Relaxed structures from a DFT study of atomic B adsorbed on Ru/Si-terminated CsCl-type RuSi(110)

They can include metastable forms and reference structures, such as a clean host or a free molecule. Learned potentials proposed many of the starting structures, and made any amorphous part.

A slab (BRu32Si32), relaxed in rev-vdW-DF2 with the first 32 atoms held:
65
Lattice="10.1525 0 0 -3.3842 9.5719 0 0 0 20" pbc="T T F"
Ru 0.846 1.196 6
Si 3.384 1.196 6
Ru 5.922 1.196 6
Si 8.46 1.196 6
Si 0 3.59 6
Ru 2.538 3.59 6
Si 5.076 3.59 6
Ru 7.614 3.59 6
Ru -0.846 5.982 6
Si 1.692 5.982 6
Ru 4.23 5.982 6
Si 6.768 5.982 6
Si -1.692 8.375 6
Ru 0.846 8.375 6
Si 3.384 8.375 6
Ru 5.922 8.375 6
Si 0 0 8.072
Ru 2.538 0 8.072
Si 5.076 0 8.072
Ru 7.614 0 8.072
Ru -0.846 2.393 8.072
Si 1.692 2.393 8.072
Ru 4.23 2.393 8.072
Si 6.768 2.393 8.072
Si -1.692 4.786 8.072
Ru 0.846 4.786 8.072
Si 3.384 4.786 8.072
Ru 5.922 4.786 8.072
Ru -2.538 7.179 8.072
Si 0 7.179 8.072
Ru 2.538 7.179 8.072
Si 5.076 7.179 8.072
Ru 0.855 1.19 10.093
Ru 5.929 1.205 10.116
Ru 2.538 3.59 10.083
Ru 7.615 3.59 10.085
Ru -0.852 5.974 10.116
Ru 4.221 5.989 10.093
Ru 0.846 8.376 10.081
Ru 5.922 8.375 10.083
Si 3.398 1.202 10.187
Si 8.471 1.197 10.165
Si 0.003 3.579 10.165
Si 5.074 3.599 10.165
Si 1.678 5.977 10.187
Si 6.758 5.982 10.165
Si -1.692 8.36 10.187
Si 3.385 8.391 10.187
Ru 2.538 0 12.125
Ru 7.679 0.009 12.127
Ru 9.304 2.395 12.116
Ru 4.217 2.457 12.127
Ru 0.86 4.722 12.127
Ru 5.925 4.784 12.116
Ru 2.538 7.179 12.125
Ru 7.549 7.171 12.127
Si 0.037 0.005 12.275
Si 1.7 2.356 12.275
Si 6.816 2.461 12.278
Si 8.413 4.718 12.279
Si 3.377 4.823 12.275
Si 5.039 7.174 12.275
B 0.846 8.376 12.405
Si 5.357 0.398 12.494
Si -0.281 6.782 12.493

A slab (BRu32Si32), relaxed in rev-vdW-DF2 with the first 32 atoms held:
65
Lattice="10.1525 0 0 -3.3842 9.5719 0 0 0 20" pbc="T T F"
Ru 0.846 1.196 6
Si 3.384 1.196 6
Ru 5.922 1.196 6
Si 8.46 1.196 6
Si 0 3.59 6
Ru 2.538 3.59 6
Si 5.076 3.59 6
Ru 7.614 3.59 6
Ru -0.846 5.982 6
Si 1.692 5.982 6
Ru 4.23 5.982 6
Si 6.768 5.982 6
Si -1.692 8.375 6
Ru 0.846 8.375 6
Si 3.384 8.375 6
Ru 5.922 8.375 6
Si 0 0 8.072
Ru 2.538 0 8.072
Si 5.076 0 8.072
Ru 7.614 0 8.072
Ru -0.846 2.393 8.072
Si 1.692 2.393 8.072
Ru 4.23 2.393 8.072
Si 6.768 2.393 8.072
Si -1.692 4.786 8.072
Ru 0.846 4.786 8.072
Si 3.384 4.786 8.072
Ru 5.922 4.786 8.072
Ru -2.538 7.179 8.072
Si 0 7.179 8.072
Ru 2.538 7.179 8.072
Si 5.076 7.179 8.072
Ru 0.863 1.181 10.113
Si 3.414 1.241 10.123
Ru 5.927 1.193 10.088
Ru 2.542 3.588 10.087
Ru 7.62 3.587 10.088
Si 6.737 5.939 10.123
Ru -0.874 6.007 10.146
Ru 4.232 5.98 10.087
Ru 0.813 8.394 10.146
Ru 5.943 8.365 10.113
Si 8.455 1.2 10.18
Si 0.005 3.585 10.18
Si 5.079 3.587 10.18
Si 1.701 5.976 10.179
Si -1.699 8.38 10.179
Si 3.39 8.372 10.18
Ru 7.603 0.006 12.126
Ru 4.232 2.378 12.119
Ru 9.297 2.402 12.126
Ru 0.866 4.759 12.124
Ru 5.938 4.789 12.119
Ru 2.57 7.169 12.124
Ru 2.488 0.018 12.201
Si 10.087 0.046 12.233
Ru 7.581 7.22 12.202
Si 5.095 0.002 12.261
Si 1.683 2.395 12.32
Si 6.766 2.395 12.288
Si 3.395 4.778 12.275
Si 8.466 4.768 12.261
Si 0.11 7.1 12.279
Si 5.071 7.188 12.32
B -1.376 8.152 13.457
